Relaxed structures: F-43m ZnSe(110) on R-3m RbTmO2(10-11)

2 cells of ZnSe(110) on 2 of RbTmO2(10-11), with [1-12] along [01-1-1]; the film is strained by +3.9% and −5.0% in the plane and +1.5% along its normal. The learned potential PET-MAD placed the film on the substrate, for up to three pairs of terminations. DFT then relaxed up to 6 Å on each side of the interface, with the rest of the substrate held and the rest of the film rigid, and the same atoms of each slab alone.

The interface (28 O, 14 Rb, 20 Se, 14 Tm and 20 Zn atoms), relaxed in r2SCAN+rVV10:
96
Lattice="-1.7016 6.5347 0 -6.8065 0 0 0 0 56" pbc="T T F"
Rb -6.805 4.487 7.131
O -5.164 5.757 8.798
O -1.641 5.791 8.767
Tm -1.705 0.233 9.669
Tm -5.102 0.336 9.745
O -6.834 1.65 10.447
O -3.377 1.633 10.461
Rb -1.709 3.808 10.799
Rb -5.099 3.819 10.854
O -3.4 6.05 11.753
O -6.809 6.074 11.784
Tm -6.815 0.859 12.589
Tm -3.395 0.857 12.594
O -5.106 2.119 13.403
O -1.702 2.122 13.412
Rb -6.806 4.319 14.096
Rb -3.403 4.319 14.096
O -6.806 0.015 14.751
O -3.403 0.015 14.751
Tm -5.105 1.273 15.553
Tm -1.702 1.273 15.553
O -6.806 2.532 16.356
O -3.403 2.532 16.356
Rb -5.105 4.762 17.01
Rb -1.702 4.762 17.01
O -5.105 0.458 17.665
O -1.702 0.458 17.665
Tm -6.806 1.716 18.467
Tm -3.403 1.716 18.467
O -5.105 2.975 19.269
O -1.702 2.975 19.269
Rb -6.806 5.205 19.924
Rb -3.403 5.205 19.924
O -6.806 0.901 20.578
O -3.403 0.901 20.578
Tm -5.105 2.16 21.381
Tm -1.702 2.16 21.381
O -6.806 3.418 22.183
O -3.403 3.418 22.183
Rb -5.105 5.648 22.838
Rb -1.702 5.648 22.838
O -1.685 1.345 23.493
O -5.124 1.37 23.467
Tm -6.816 2.588 24.257
Tm -3.398 2.585 24.282
O -1.728 3.84 25.1
O -5.083 3.871 25.072
Rb -6.82 6.174 25.654
O -3.433 1.83 26.374
Rb -3.395 6.164 26.382
O -6.779 1.808 26.454
Tm -1.656 3.114 27.117
Tm -5.154 3.158 27.072
O -6.828 4.396 27.55
O -3.386 3.948 28.277
Rb -6.62 6.501 29.027
Zn -3.614 4.29 30.112
Se -1.788 0.304 30.242
Se -6.011 3.438 30.416
Zn -6.714 1.354 31.222
Zn -2.816 1.069 32.341
Se -2.616 3.524 32.307
Zn -7.072 4.236 32.435
Se -5.117 0.157 32.541
Se -1.757 0.228 34.42
Zn -3.64 4.298 34.402
Zn -6.253 1.047 34.525
Se -5.971 3.473 34.481
Se -5.132 0.211 36.48
Zn -2.814 1.035 36.48
Se -2.58 3.478 36.48
Zn -7.068 4.302 36.48
Se -1.729 0.211 38.505
Zn -6.217 1.035 38.505
Se -5.983 3.478 38.505
Zn -3.665 4.302 38.505
Se -5.132 0.211 40.529
Zn -2.814 1.035 40.529
Se -2.58 3.478 40.529
Zn -7.068 4.302 40.529
Se -1.729 0.211 42.554
Zn -6.217 1.035 42.554
Se -5.983 3.478 42.554
Zn -3.665 4.302 42.554
Se -5.146 0.223 44.594
Zn -2.821 1.044 44.554
Se -2.593 3.491 44.594
Zn -7.075 4.311 44.554
Se -1.726 0.213 46.577
Se -5.98 3.481 46.577
Zn -6.204 1.031 46.673
Zn -3.652 4.298 46.673
Zn -3.143 1.291 48.179
Zn -7.397 4.558 48.179
Se -5.244 0.302 48.784
Se -2.692 3.57 48.784

The strained slab of F-43m ZnSe(110) alone (20 Se and 20 Zn atoms), relaxed in r2SCAN+rVV10:
40
Lattice="-1.7016 6.5347 0 -6.8065 0 0 0 0 32" pbc="T T F"
Se -1.87 0.344 6.734
Se -6.125 3.612 6.733
Zn -6.576 1.334 7.338
Zn -4.024 4.601 7.337
Zn -2.83 1.073 8.844
Zn -7.084 4.341 8.843
Se -5.159 0.256 8.941
Se -2.606 3.523 8.941
Se -1.772 0.265 10.924
Se -6.026 3.534 10.923
Zn -6.255 1.087 10.962
Zn -3.702 4.354 10.963
Se -5.161 0.253 12.963
Zn -2.842 1.077 12.963
Se -2.609 3.52 12.963
Zn -7.097 4.344 12.963
Se -1.758 0.253 14.988
Zn -6.246 1.077 14.988
Se -6.012 3.52 14.988
Zn -3.693 4.344 14.988
Se -5.161 0.253 17.012
Zn -2.842 1.077 17.012
Se -2.609 3.52 17.012
Zn -7.097 4.344 17.012
Se -1.758 0.253 19.037
Zn -6.246 1.077 19.037
Se -6.012 3.52 19.037
Zn -3.693 4.344 19.037
Zn -2.85 1.086 21.037
Zn -7.104 4.353 21.037
Se -5.174 0.265 21.077
Se -2.622 3.533 21.077
Se -1.755 0.255 23.06
Se -6.009 3.523 23.06
Zn -6.232 1.073 23.156
Zn -3.68 4.34 23.156
Zn -3.172 1.333 24.663
Zn -7.426 4.6 24.663
Se -5.273 0.344 25.267
Se -2.72 3.611 25.267
